Relaxed structures: amorphous SiO2/HfO2 with an oxide layer of 75% Li and 25% Mg

Each slab has the added oxide between SiO2 below and HfO2 above. Learned potentials melted, quenched and relaxed it. DFT then relaxed only its middle, for up to 12 steps.

A slab (Hf24Li6Mg2O101Si24), relaxed in r2SCAN:
157
Lattice="10.5 0 0 0 10.5 0 0 0 28" pbc="T T F"
O 7.487 4.775 5.49
O 4.785 4.361 5.599
O 6.222 2.207 5.762
O 9.976 4.324 5.924
O 2.153 3.563 5.959
Si 6.265 3.812 6.048
O 9.567 6.902 5.955
O 0.274 1.742 6.249
O 1.538 8.068 6.175
Si 8.825 5.439 6.253
O 9.984 9.557 6.344
O 6.051 10.086 6.322
O 8.296 1.01 6.416
Si 0.625 3.317 6.494
Si 3.409 4.463 6.482
O 2.889 5.972 6.504
O 4.306 8.141 6.579
Si 6.728 1.001 6.746
Si 10.488 8.053 6.693
Si 9.77 0.587 6.837
Si 2.859 7.511 6.944
Si 5.507 8.925 7.325
O 6.395 3.799 7.669
O 8.242 5.737 7.74
O 6.797 7.999 7.763
O 0.604 3.731 8.048
O 3.838 4.085 8.016
O 0.049 7.833 8.345
O 9.853 0.628 8.444
O 6.477 1.127 8.374
O 2.609 7.785 8.528
Si 7.15 6.618 8.557
O 4.895 9.647 8.644
Si 5.287 4.387 8.678
O 5.663 5.964 8.745
Si 1.295 8.399 9.22
O 1.364 10.011 9.221
Si 5.792 0.188 9.513
Si 0.602 3.596 9.624
Si 0.28 0.659 9.854
O 1.198 2.077 9.888
Li 3.277 2.418 10.032
O 7.827 6.802 10.02
O 5.185 3.695 10.121
O 1.524 4.816 10.093
O 9.622 3.696 10.295
O 4.674 0.894 10.525
O 6.876 9.977 10.472
O 9.359 1.116 10.724
O 1.176 8.008 10.819
O 7.255 2.749 11.103
Si 8.846 2.575 11.17
O 3.688 6.012 11.261
Si 2.467 5.064 11.417
O 0.76 0.031 11.507
Si 6.076 3.785 11.491
O 2.931 3.454 11.616
Si 7.58 6.572 11.629
O 3.262 9.433 11.684
O 6.628 5.252 11.789
Li 4.615 7.335 11.947
Si 1.648 9.212 11.86
Si 4.262 0.185 11.979
O 6.591 7.849 12.02
Si 6.941 9.467 12.048
Li 0.133 6.693 12.137
O 1.434 5.409 12.616
O 8.853 6.423 12.558
O 9.227 2.575 12.726
O 5.569 10.102 12.694
Mg 9.79 0.452 12.837
O 5.244 3.271 12.792
O 3.527 1.28 12.888
O 8.222 9.844 12.878
Si 3.638 2.906 12.97
O 1.294 8.825 13.354
O 2.95 3.534 14.234
Si 9.308 2.732 14.381
O 10.271 1.405 14.589
O 10.135 4.112 14.581
Hf 1.51 4.966 14.609
Mg 8.977 6.098 14.659
O 2.983 6.639 14.759
O 7.827 2.533 14.986
O 0.316 6.68 14.988
Li 6.059 3.457 15.171
O 7.619 7.391 15.229
Hf 1.625 8.065 15.212
Li 7.569 9.269 15.233
O 1.429 9.873 16.215
O 5.508 5.069 16.414
O 6.192 10.258 16.365
O 2.234 4.842 16.484
O 8.537 5.227 16.467
O 8.934 10.319 16.514
Hf 0.232 1.039 16.602
O 5.564 2.361 16.61
Hf 3.794 6.215 16.691
Hf 7.357 1.426 16.877
Hf 7.004 6.537 16.865
O 1.727 2.189 17.1
O 9.379 2.428 17.122
O 5.169 7.636 17.09
O 2.514 7.724 17.07
Li 3.766 1.465 17.254
Hf 5.666 9.367 18.017
Hf 8.904 4.144 18.104
O 7.44 8.074 18.119
Hf 2.118 3.807 18.206
Hf 5.494 3.755 18.152
O 0.132 8.094 18.159
Hf 1.82 9.216 18.191
Hf 9.05 9.222 18.219
O 7.276 2.81 18.392
O 3.756 10.16 18.416
O 7.285 0.135 18.65
O 0.274 0.158 18.572
O 3.822 2.779 18.576
O 0.276 4.763 18.602
O 3.746 5.348 18.551
O 7.169 5.331 18.647
O 2.007 4.123 20.281
O 5.51 4.12 20.279
O 9.005 4.122 20.278
O 2.012 9.373 20.285
O 5.505 9.371 20.279
O 9.007 9.371 20.282
O 2.007 1.401 20.477
O 5.505 1.399 20.478
O 9.007 1.398 20.476
O 5.508 6.649 20.473
O 2.008 6.651 20.476
O 9.008 6.65 20.476
Hf 0.257 0.288 20.766
Hf 3.756 0.286 20.767
Hf 7.255 0.287 20.764
Hf 0.257 5.538 20.763
Hf 3.757 5.537 20.762
Hf 7.256 5.537 20.762
Hf 2.007 2.874 21.866
Hf 5.507 2.874 21.866
Hf 9.006 2.874 21.863
Hf 2.009 8.122 21.868
Hf 5.508 8.123 21.864
Hf 9.008 8.123 21.867
O 0.254 4.17 22.237
O 3.758 4.169 22.238
O 7.257 4.171 22.24
O 0.256 9.419 22.241
O 3.76 9.418 22.244
O 7.254 9.42 22.238
O 0.256 1.729 22.29
O 3.755 1.727 22.292
O 7.257 1.728 22.288
O 0.258 6.977 22.29
O 3.759 6.976 22.288
O 7.258 6.978 22.288

A slab (Hf24Li6Mg2O101Si24), relaxed in r2SCAN:
157
Lattice="10.5 0 0 0 10.5 0 0 0 27" pbc="T T F"
O 8.751 1.072 5.006
O 0.899 1.515 5.122
O 9.747 3.645 5.213
O 7.981 8.925 5.283
O 6.188 0.344 5.483
O 3.649 1.097 5.537
O 9.071 6.394 5.49
Si 9.928 2.061 5.593
Si 7.746 10.481 5.723
O 7.373 4.471 5.862
Si 8.949 4.845 5.995
Si 2.13 1.106 6.121
Si 8.864 7.868 6.165
O 10.311 8.581 6.244
Si 5.07 1.144 6.336
O 5.533 2.681 6.502
O 1.906 10.106 6.697
Si 6.373 3.944 7.012
O 9.815 1.931 7.222
O 8.029 0.079 7.329
O 2.064 2.247 7.254
O 5.334 5.141 7.353
Si 0.784 9.171 7.381
O 9.45 4.824 7.552
O 8.181 7.773 7.65
O 4.922 0.519 7.836
O 1.421 7.861 8.066
Si 9.256 0.728 8.161
O 7.304 3.575 8.306
O 10.433 10.126 8.393
O 3.167 4.187 8.503
Si 4.35 5.271 8.622
Si 2.384 2.801 8.718
O 3.718 6.763 8.701
Si 8.438 4.663 8.816
Si 7.66 7.627 9.19
Si 4.825 1.089 9.347
Si 2.498 7.637 9.28
O 6.067 8.048 9.267
O 7.749 5.99 9.369
O 3.27 1.615 9.453
O 8.856 1.011 9.679
O 1.116 2.864 9.733
O 5.707 2.342 9.861
O 3.439 8.828 9.864
O 9.238 3.97 10.029
O 5.062 4.843 10.058
O 8.53 8.437 10.216
O 1.492 6.994 10.342
Si 5.045 8.814 10.264
O 5.321 10.412 10.291
Mg 9.762 9.817 10.464
Si 0.109 3.567 10.832
Li 2.107 1.108 10.883
Mg 8.108 2.158 11.04
Si 5.232 3.489 10.978
O 1.038 10.067 11.097
O 0.976 4.739 11.506
O 3.988 2.992 11.83
Si 1.335 6.324 11.794
O 5.308 8.297 11.76
O 9.947 2.597 11.905
O 6.603 3.479 11.948
O 2.899 6.187 12.312
Li 2.825 4.142 12.634
Si 0.977 10.38 12.678
O 1.868 1.262 12.83
O 0.281 6.997 12.76
O 7.62 1.345 12.866
O 9.92 0.182 13.046
O 4.761 10.494 13.166
Si 5.196 8.958 13.254
Si 6.814 2.643 13.419
Li 8.24 9.906 13.529
O 1.588 9.296 13.678
Hf 3.595 1.493 13.848
Si 3.517 6.603 13.791
Hf 9.628 2.095 13.998
O 4.082 8.08 14.011
O 6.632 8.664 13.992
O 4.653 5.517 14.095
O 5.411 2.577 14.218
O 7.938 3.267 14.392
O 2.818 3.463 14.518
O 0 3.837 14.466
O 2.128 6.545 14.638
Hf 0.479 7.947 14.609
O 9 8.373 14.636
Si 7.546 7.825 15.109
Li 8.768 4.761 15.252
O 7.487 6.217 15.332
Hf 4.583 4.09 15.51
Hf 1.343 4.775 15.505
O 3.44 0.749 15.595
O 10.16 1.237 15.675
O 0.061 6.402 16.028
O 7.261 0.884 16.386
O 3.357 5.396 16.453
O 0.779 9.022 16.464
O 7.085 8.242 16.608
O 6.102 4.165 16.795
O 3.772 2.97 17.171
O 1.18 4.054 17.344
O 8.483 4.218 17.34
Hf 10.488 0.36 17.42
Hf 7.17 5.914 17.425
Hf 3.808 0.854 17.522
Hf 7.322 2.576 17.481
O 5.003 9.69 17.591
Hf 0.089 7.587 17.708
Hf 7.028 9.947 17.707
Li 4.247 7.945 17.822
O 9.168 9.386 17.868
O 1.849 1.026 18.143
Hf 2.928 4.517 18.088
O 5.638 1.604 18.286
O 8.973 1.586 18.262
Li 10.09 4.136 18.33
O 5.482 6.581 18.254
O 1.838 6.71 18.291
O 8.869 6.702 18.258
O 0.155 0.082 19.861
O 3.656 0.077 19.859
O 7.16 0.076 19.859
O 0.163 5.333 19.866
O 3.655 5.325 19.863
O 7.156 5.327 19.861
O 0.158 2.61 20.052
O 3.658 2.603 20.056
O 7.16 2.603 20.055
O 0.16 7.859 20.055
O 3.658 7.852 20.058
O 7.159 7.853 20.056
Hf 1.906 1.492 20.341
Hf 5.407 1.49 20.343
Hf 8.91 1.491 20.345
Hf 1.908 6.74 20.35
Hf 5.408 6.739 20.347
Hf 8.91 6.742 20.345
Hf 0.159 4.076 21.447
Hf 3.657 4.075 21.447
Hf 7.159 4.074 21.445
Hf 0.159 9.328 21.445
Hf 3.659 9.326 21.443
Hf 7.16 9.326 21.444
O 1.907 0.121 21.814
O 5.408 0.118 21.816
O 8.906 0.119 21.82
O 1.908 5.37 21.826
O 5.406 5.368 21.819
O 8.905 5.368 21.817
O 1.906 2.927 21.871
O 5.409 2.926 21.869
O 8.91 2.927 21.873
O 1.908 8.18 21.874
O 5.409 8.178 21.87
O 8.91 8.177 21.872

A slab (Hf24Li6Mg2O101Si24), relaxed in r2SCAN:
157
Lattice="10.5 0 0 0 10.5 0 0 0 28" pbc="T T F"
O 8.5 3.417 5.035
O 6.526 1.433 5.553
Si 7.221 2.867 5.955
O 3.839 0.305 6.123
O 5.876 3.805 6.168
Si 9.366 3.855 6.424
Si 5.399 0.698 6.52
O 0.466 3.497 6.644
O 9.153 5.465 6.577
O 6.089 9.77 6.787
O 1.533 9.385 6.974
Si 2.679 0.043 7.271
O 8.234 2.994 7.307
O 3.312 3.668 7.268
O 7.688 7.738 7.365
O 1.906 1.447 7.503
Si 4.943 3.433 7.478
Si 1.785 3.06 7.57
O 5.182 1.82 7.71
Si 8.811 6.591 7.698
O 10.291 7.312 7.89
Si 6.584 8.789 7.955
Si 1.046 8.331 8.153
O 2.461 7.602 8.596
O 5.242 8.067 8.577
O 3.459 9.999 8.617
O 5.672 4.279 8.658
O 8.081 5.749 8.895
O 7.314 9.8 9.004
O 1.367 3.552 9.066
Si 3.756 8.474 9.149
O 0.505 9.265 9.367
Si 6.951 4.797 9.619
Li 4.309 5.233 9.963
O 7.33 3.521 10.51
O 6.182 5.905 10.547
Si 1.744 3.664 10.634
Si 7.584 9.892 10.607
O 3.865 8.55 10.73
O 2.252 2.135 10.797
O 7.081 0.874 10.94
O 2.839 4.794 10.93
Si 0.213 9.381 10.966
O 9.159 9.861 11.059
O 6.867 8.522 11.177
O 0.386 3.809 11.538
O 1.449 10.238 11.552
Si 7.28 2.31 11.666
Si 6.553 7.003 11.747
O 0.15 8.063 11.948
Si 2.07 1.162 12.053
O 8.752 2.429 12.331
Si 3.896 8.164 12.301
O 5.034 6.968 12.425
O 2.56 7.23 12.473
O 6.014 2.438 12.649
O 3.534 1.136 12.688
O 7.716 6.609 12.732
Si 10.238 2.921 12.772
Mg 3.417 5.366 12.801
Li 8.787 8.212 12.915
O 0.848 1.716 13
Si 1.097 7.473 13.181
Si 4.537 2.254 13.397
O 3.855 3.659 13.357
O 4.085 9.28 13.372
O 6.889 10.224 13.62
O 0.482 6.14 13.753
Li 9.157 5.537 13.857
O 10.2 3.758 14.134
O 1.312 8.614 14.296
Li 7.139 7.105 14.537
O 8.687 8.767 14.711
Si 8.133 10.303 14.713
O 9.264 0.905 14.838
O 2.969 5.783 14.761
O 4.684 1.562 14.899
Hf 5.299 9.886 14.908
Li 0.646 1.247 14.977
Hf 1.288 4.609 15.207
O 5.552 7.919 15.204
O 2.103 2.868 15.527
O 6.022 5.248 15.482
O 8.466 6.078 15.564
Hf 4.466 6.409 15.933
Si 1.555 8.691 15.898
O 7.063 0.091 15.973
Si 7.427 5.098 16.309
O 1.389 10.278 16.253
Li 8.831 1.994 16.362
Mg 8.977 7.822 16.382
O 3.003 8.132 16.391
O 7.814 3.558 16.646
Hf 3.775 2.463 16.698
O 0.422 7.888 16.741
O 4.65 10.049 16.941
O 0.518 4.913 16.958
O 3.8 4.517 17.072
O 7.535 8.643 17.617
O 5.549 2.087 17.738
O 10.408 2.084 17.666
O 7.183 5.623 17.837
Hf 6.494 0.152 17.883
O 2.647 1.674 18.043
O 4.883 6.946 18.004
Hf 1.005 0.498 18.062
Hf 3.827 8.696 18.367
Hf 0.26 3.783 18.542
O 7.844 1.403 18.553
Hf 7.128 3.252 18.61
O 10.115 9.661 18.732
O 2.427 7.021 18.814
Hf 3.728 5.363 18.873
Hf 7.265 7.293 18.921
Hf 0.485 7.867 18.859
O 9.22 7.005 18.951
O 2.148 9.564 19.168
O 8.986 4.129 19.293
O 2.05 4.351 19.323
O 5.579 9.38 19.282
O 5.502 4.422 19.359
O 0.339 2.97 20.925
O 3.837 2.963 20.927
O 7.333 2.966 20.929
O 0.337 8.22 20.926
O 3.838 8.214 20.918
O 7.338 8.218 20.922
O 0.339 0.246 21.112
O 3.839 0.241 21.12
O 7.34 0.245 21.115
O 0.336 5.497 21.123
O 3.837 5.488 21.114
O 7.339 5.493 21.117
Hf 2.084 4.378 21.409
Hf 5.588 4.374 21.408
Hf 9.088 4.38 21.41
Hf 2.088 9.628 21.404
Hf 5.589 9.628 21.404
Hf 9.089 9.629 21.405
Hf 0.339 1.713 22.507
Hf 3.838 1.712 22.511
Hf 7.339 1.711 22.51
Hf 0.338 6.967 22.511
Hf 3.839 6.962 22.502
Hf 7.339 6.964 22.505
O 2.087 0.563 22.933
O 5.591 0.565 22.932
O 9.089 0.563 22.933
O 2.084 3.005 22.883
O 5.584 3.007 22.887
O 9.09 3.005 22.88
O 2.09 5.816 22.934
O 5.588 5.815 22.928
O 9.086 5.817 22.939
O 2.09 8.257 22.877
O 5.587 8.256 22.876
O 9.088 8.259 22.878

A slab (Hf24Li6Mg2O101Si24), relaxed in r2SCAN:
157
Lattice="10.5 0 0 0 10.5 0 0 0 27" pbc="T T F"
O 1.021 2.878 5.072
O 8.848 3.365 5.052
O 9.662 0.844 5.202
O 3.728 3.622 5.237
O 8.934 8.699 5.199
O 1.872 5.429 5.259
O 8.555 5.945 5.282
O 5.6 1.878 5.54
O 6.349 4.383 5.534
Si 10.038 2.383 5.592
Si 2.183 3.877 5.667
Si 7.954 4.515 5.798
O 3.03 7.819 5.886
Si 8.817 10.15 5.934
Si 5.149 3.364 5.986
Si 9.135 7.288 6.001
O 4.617 9.996 6.054
O 7.244 10.468 6.051
Si 1.817 6.752 6.214
O 0.26 7.228 6.178
Si 5.798 0.552 6.431
Si 4.233 8.568 6.721
O 5.679 7.827 6.916
O 10.024 2.492 7.22
O 2.139 3.711 7.288
O 8.171 4.303 7.413
O 8.223 7.359 7.36
O 9.385 9.998 7.435
O 4.959 3.397 7.613
O 2.187 6.271 7.725
O 5.723 0.973 8.013
Si 6.803 7.678 8.085
Si 9.48 3.697 8.162
O 3.749 8.803 8.235
O 1.15 9.013 8.233
O 0.044 4.913 8.264
Si 1.66 4.864 8.321
O 3.158 0.869 8.516
Si 4.523 1.931 8.547
Si 10.202 9.527 8.717
O 6.807 9.108 8.844
Si 2.614 9.788 8.882
O 6.525 6.578 9.204
O 0.036 0.452 9.522
O 9.328 2.957 9.611
O 2.288 4.581 9.732
O 9.218 8.742 9.755
O 8.012 0.674 9.924
Si 7.773 9.585 10.013
O 4.679 2.289 10.113
Si 9.43 1.394 10.252
O 6.246 4.29 10.259
Si 6.986 5.721 10.499
O 2.446 9.587 10.476
O 8.593 5.657 10.697
Si 5.187 3.45 11.139
Li 9.666 7.367 11.147
Si 2.319 4.575 11.348
Mg 9.703 3.862 11.419
O 7.3 9.217 11.475
O 3.849 4.181 11.711
O 9.699 1.704 11.777
O 2.068 6.108 11.847
O 1.122 3.679 11.874
O 6.3 6.273 11.891
Si 1.978 9.48 12.063
Li 1.067 1.832 12.328
O 0.576 8.584 12.276
O 5.963 3.022 12.497
Li 8.191 5.777 12.669
O 1.9 0.332 12.843
O 8.491 4.003 12.81
O 3.023 8.386 12.789
O 8.668 7.471 12.969
Si 7.662 8.784 12.989
Si 2.409 6.942 13.18
Li 8.84 1.176 13.525
Si 7.132 3.592 13.491
O 6.256 8.476 13.672
Hf 5.596 6.621 13.763
O 8.677 9.794 13.765
O 3.624 6.206 14.028
Hf 10.181 8.364 14.139
O 6.734 5.017 14.279
O 1.265 6.821 14.357
O 7.446 2.377 14.499
O 0.635 9.209 15.669
O 5.948 6.968 15.761
O 9.058 7.522 15.795
O 4.003 4.465 16.043
Hf 2.624 5.95 16.039
O 3.968 0.823 16.082
O 9.274 1.014 16.06
O 9.186 4.539 16.1
Hf 8.164 2.662 16.335
O 3.312 7.97 16.294
Mg 2.931 2.676 16.437
Hf 2.481 9.93 16.45
O 1.547 4.197 16.52
Hf 7.657 6.002 16.482
Li 7.81 10.246 16.687
O 1.578 1.276 16.786
O 6.806 4.157 16.865
O 6.896 1.569 17.345
O 6.204 9.495 17.253
O 1.081 6.547 17.364
Hf 10.188 8.08 17.447
Hf 5.142 7.885 17.488
Hf 10.475 4.668 17.599
Hf 5.183 0.733 17.652
Hf 10.407 0.778 17.65
Hf 5.085 4.546 17.713
O 1.198 9.456 17.998
O 4.122 2.705 18.122
O 9.565 2.737 18.056
O 3.724 6.167 18.067
O 6.376 6.324 18.057
O 9.094 6.258 18.091
O 9.076 9.671 18.091
Li 2.321 7.801 18.174
O 3.796 9.633 18.161
O 5.083 0.938 19.794
O 10.331 0.935 19.774
O 5.081 4.437 19.793
O 10.331 4.43 19.778
O 5.084 7.932 19.792
O 10.331 7.936 19.776
O 2.555 0.934 19.981
O 7.802 0.931 19.978
O 2.557 4.431 19.983
O 7.802 4.433 19.971
O 2.558 7.936 19.983
O 7.803 7.931 19.968
Hf 3.673 2.682 20.279
Hf 8.92 2.683 20.256
Hf 3.674 6.184 20.276
Hf 8.922 6.182 20.256
Hf 3.672 9.685 20.275
Hf 8.92 9.682 20.255
Hf 1.079 0.932 21.364
Hf 6.338 0.93 21.375
Hf 1.083 4.429 21.366
Hf 6.339 4.432 21.372
Hf 1.083 7.933 21.363
Hf 6.34 7.929 21.371
O 10.288 2.681 21.731
O 10.29 6.183 21.73
O 5.043 9.685 21.747
O 10.287 9.688 21.729
O 2.231 2.679 21.8
O 5.044 2.686 21.752
O 7.487 2.683 21.789
O 2.229 6.182 21.793
O 5.043 6.184 21.752
O 7.487 6.182 21.787
O 2.228 9.682 21.796
O 7.486 9.676 21.789

A slab (Hf24Li6Mg2O101Si24), relaxed in r2SCAN:
157
Lattice="10.5 0 0 0 10.5 0 0 0 28" pbc="T T F"
O 0.058 4.29 5.424
O 0.013 8.662 5.416
O 9.067 2.102 5.532
O 8.322 10.027 5.495
O 1.52 6.485 5.667
O 8.272 7.332 5.69
O 6.614 1.457 5.814
O 2.605 4.09 5.789
O 2.578 8.879 5.756
O 8.034 4.657 5.886
Si 9.26 3.594 6.093
Si 1.286 8.006 6.144
Si 9.034 8.709 6.066
Si 8.101 0.973 6.169
Si 1.323 4.971 6.164
O 4.821 10.1 6.179
O 4.25 2.17 6.273
O 4.728 7.453 6.31
O 4.949 4.838 6.612
Si 3.943 8.838 6.606
Si 5.319 1.043 6.669
Si 3.852 3.66 6.701
Si 8.076 6.075 6.693
Si 5.199 6.271 7.316
O 6.773 6.34 7.577
O 9.481 3.463 7.71
O 9.126 8.83 7.69
O 8.233 0.871 7.791
O 1.112 4.947 7.792
O 9.29 6.03 7.775
O 1.049 8.034 7.757
O 3.565 8.89 8.185
O 5.707 0.946 8.259
O 3.523 3.583 8.262
Si 10.117 4.784 8.414
Si 10.39 8.672 8.693
O 4.507 6.543 8.763
Si 7.152 0.854 9.011
O 1.491 1.993 9.038
O 0.534 10.061 9.155
Si 3.862 7.89 9.447
Si 2.668 3.083 9.526
O 7.148 9.962 9.828
Si 0.691 0.928 9.941
O 9.865 4.711 9.962
O 9.914 7.872 10.011
Li 6.086 6.23 10.143
O 9.787 1.582 10.214
O 7.335 1.975 10.188
O 2.267 4.492 10.236
O 2.644 7.241 10.334
O 4.981 8.567 10.377
O 3.471 2.211 10.674
O 7.174 4.938 10.847
Si 2.961 5.751 11.037
O 7.385 7.737 10.987
Si 6.417 9.078 10.992
Si 8.729 4.814 11.147
Si 8.617 1.96 11.241
O 4.536 5.668 11.189
Si 8.987 7.635 11.332
O 1.481 0.603 11.357
O 8.912 3.404 11.922
O 9.26 6.152 11.912
Si 2.685 1.579 11.979
Mg 5.79 4.765 12.284
O 8.617 0.903 12.422
O 9.381 8.747 12.434
O 6.236 9.688 12.441
O 2.247 5.598 12.53
Li 5.466 0.897 12.617
Li 0.743 9.646 12.614
O 1.876 2.823 12.683
O 3.6 0.715 12.939
O 4.14 3.905 13.368
Si 2.544 4.186 13.358
O 6.445 2.284 13.576
Li 6.694 8.716 14.043
O 6.353 5.283 14.087
Si 9.502 8.571 14.125
Li 1.434 6.925 14.231
O 0.589 8.609 14.243
Hf 8.062 1.343 14.298
O 8.671 7.229 14.455
Li 0.705 2.569 14.57
O 1.719 4.307 14.725
O 9.259 2.741 14.849
O 8.694 9.848 14.821
Mg 3.404 0.359 14.864
Hf 5.492 3.47 14.916
O 1.665 0.973 15.329
O 4.63 1.68 15.607
Hf 7.414 6.119 15.577
O 6.263 7.832 15.66
O 2.086 6.796 15.966
O 7.036 4.005 16.134
O 4.022 4.447 16.106
O 7.146 1.027 16.163
O 4.055 9.344 16.576
Hf 2.035 4.878 16.69
O 9.222 5.421 16.731
Hf 9.029 3.318 16.832
O 9.736 1.192 16.936
O 0.728 3.295 17.072
Hf 1.257 1.137 17.19
O 8.707 8.244 17.177
Hf 8.395 10.278 17.157
Hf 2.593 8.127 17.346
Hf 5.053 1.091 17.42
Hf 5.671 8.072 17.515
O 6.564 6.194 17.593
Hf 4.958 4.823 17.842
O 4.093 6.809 17.844
O 3.138 1.331 17.985
O 1.431 9.656 17.983
O 5.517 2.839 18.147
O 6.435 9.958 18.079
Hf 9.55 6.769 18.205
O 1.067 6.623 18.291
O 2.942 4.485 18.485
O 8.138 3.148 18.56
O 8.736 0.396 19.174
O 3.729 8.82 19.407
O 0.811 1.199 19.48
O 0.56 4.404 19.728
O 8.806 5.465 19.681
O 8.978 8.296 19.737
O 5.389 4.68 19.797
O 6.293 8.054 19.878
Hf 1.897 2.849 20.043
Hf 6.881 3.161 20.064
Hf 7.323 9.9 20.146
Hf 2.182 10.003 20.078
O 6.186 1.239 20.219
Hf 1.788 6.11 20.3
O 1.33 8.079 20.415
O 3.209 1.399 20.57
Hf 7.46 6.583 20.826
Hf 9.88 1.084 20.988
O 2.825 4.305 21.049
O 8.514 2.58 21.11
Hf 9.669 4.392 21.206
Hf 4.668 8.219 21.281
Hf 10.053 8.363 21.447
O 7.391 4.655 21.512
O 3.372 6.633 21.507
O 0.476 2.773 21.631
Hf 4.679 4.893 21.612
O 0.701 10.135 21.599
Hf 4.795 0.99 21.651
O 0.252 6.052 21.692
O 8.703 10.041 21.654
O 3.473 9.782 21.811
O 5.987 9.8 21.772
O 5.757 6.605 22.045
O 5.126 2.94 22.126
O 8.519 7.341 22.219

A slab (Hf24Li6Mg2O101Si24), relaxed in r2SCAN:
157
Lattice="10.5 0 0 0 10.5 0 0 0 27" pbc="T T F"
O 4.976 3.59 5.047
O 7.311 4.863 5.098
O 5.118 6.359 5.107
O 5.819 0.955 5.248
O 6.064 8.851 5.159
O 8.28 0.032 5.38
O 0.345 1.408 5.426
O 8.697 2.614 5.353
O 3.318 1.573 5.525
Si 5.746 4.946 5.563
Si 4.845 2.131 5.799
Si 5.002 7.804 5.837
O 3.46 8.271 5.762
Si 6.719 10.214 5.784
Si 9.296 1.217 5.929
Si 8.514 4.124 5.911
O 9.864 5.05 5.856
Si 1.825 1.175 6.103
O 1.703 10.051 6.109
O 1.164 7.209 6.314
Si 2.095 8.552 6.589
Si 0.31 5.913 6.888
O 5.679 4.941 7.196
O 5.481 2.404 7.309
O 1.847 2.175 7.391
O 7.958 3.794 7.407
O 5.318 7.782 7.437
O 6.62 9.999 7.421
O 9.252 0.925 7.559
O 1.253 4.799 7.62
Si 6.4 3.652 7.88
O 9.771 6.56 7.913
O 2.117 8.838 8.187
Si 1.799 3.466 8.37
Si 5.643 9.071 8.37
O 8.858 8.914 8.588
Si 8.413 10.429 8.55
O 4.357 10.012 8.688
O 3.297 3.251 9.042
Si 9.441 7.515 9.185
Si 2.874 9.766 9.291
O 6.284 3.549 9.458
O 2.415 0.794 9.579
O 0.866 3.499 9.717
O 6.368 9.048 9.775
O 8.082 0.652 9.892
O 0.227 8.068 9.974
Si 3.474 1.968 10.073
O 8.38 6.732 10.097
O 4.889 1.275 10.301
O 2.574 8.945 10.672
O 8.243 4.134 10.937
Hf 6.36 0.24 11.11
Si 6.689 3.587 11.057
Si 1.045 4.44 11.073
O 10.361 5.522 11.141
Si 1.022 8.8 11.158
O 2.381 5.261 11.312
Si 8.759 5.641 11.275
Li 8.898 2.193 11.399
O 3.111 2.512 11.546
O 0.475 10.287 11.547
O 6.942 2.125 11.729
O 5.735 4.58 11.848
O 0.83 3.407 12.338
Mg 3.927 4.793 12.38
O 0.749 7.935 12.5
O 8.211 6.132 12.665
O 6.03 9.74 12.698
Li 6.087 6.333 12.839
Li 1.908 6.438 12.846
Si 2.198 2.674 12.874
Si 0.353 0.478 13.033
O 9.553 1.4 13.031
O 8.649 8.904 13.131
O 4.048 6.501 13.38
O 1.719 1.25 13.459
Si 10.08 8.424 13.622
O 3.063 3.566 13.863
O 0.337 9.8 14.178
O 8.294 3.929 14.258
Hf 6.978 9.012 14.378
O 6.696 7.023 14.519
O 10.031 7.15 14.571
Hf 8.601 2.083 14.745
Hf 8.377 5.829 14.746
O 7.286 0.575 14.811
O 1.973 5.964 14.799
Si 3.527 6.523 14.898
Li 4.344 3.496 15.3
Li 1.741 4.11 15.437
O 4.416 5.506 15.842
O 3.245 7.902 15.77
O 10.166 1.572 15.93
O 8.205 8.68 16.048
O 5.536 9.383 16.017
O 10.09 5.262 16.123
O 4.891 1.925 16.188
Mg 0.993 0.065 16.284
Hf 0.889 6.868 16.322
Li 6.022 6.644 16.371
O 7.726 2.395 16.64
O 7.511 5.582 16.633
O 0.442 8.763 16.622
Hf 6.382 0.695 16.665
O 2.674 3.505 16.993
O 2.749 0.118 17.118
Hf 4.073 8.977 17.361
Hf 3.644 1.93 17.71
O 2.04 6.202 17.722
Hf 9.202 8.982 17.678
Hf 9.219 1.729 17.802
Hf 3.737 5.22 17.788
Hf 9.008 5.226 17.79
O 7.891 0.124 17.916
O 4.81 7.123 18.109
O 10.414 0.137 18.233
O 5.061 0.159 18.24
O 9.851 7.023 18.16
O 9.991 3.534 18.292
O 4.868 3.579 18.346
O 3.721 1.831 19.903
O 8.972 1.827 19.902
O 3.723 5.324 19.898
O 8.971 5.329 19.898
O 3.721 8.841 19.895
O 8.969 8.839 19.894
O 0.996 1.829 20.101
O 6.247 1.826 20.092
O 0.993 5.326 20.095
O 6.245 5.322 20.098
O 0.994 8.831 20.091
O 6.243 8.826 20.095
Hf 5.128 0.077 20.384
Hf 10.378 0.079 20.386
Hf 5.128 3.573 20.389
Hf 10.38 3.576 20.389
Hf 5.134 7.075 20.385
Hf 10.381 7.079 20.382
Hf 2.465 1.828 21.489
Hf 7.711 1.824 21.484
Hf 2.466 5.326 21.48
Hf 7.716 5.323 21.483
Hf 2.465 8.831 21.479
Hf 7.716 8.828 21.48
O 1.312 0.076 21.913
O 3.754 0.079 21.857
O 6.561 0.077 21.909
O 9.003 0.076 21.859
O 1.315 3.58 21.915
O 3.756 3.578 21.861
O 6.564 3.572 21.914
O 9.004 3.578 21.858
O 1.319 7.079 21.903
O 3.758 7.08 21.85
O 6.569 7.074 21.91
O 9.008 7.08 21.851
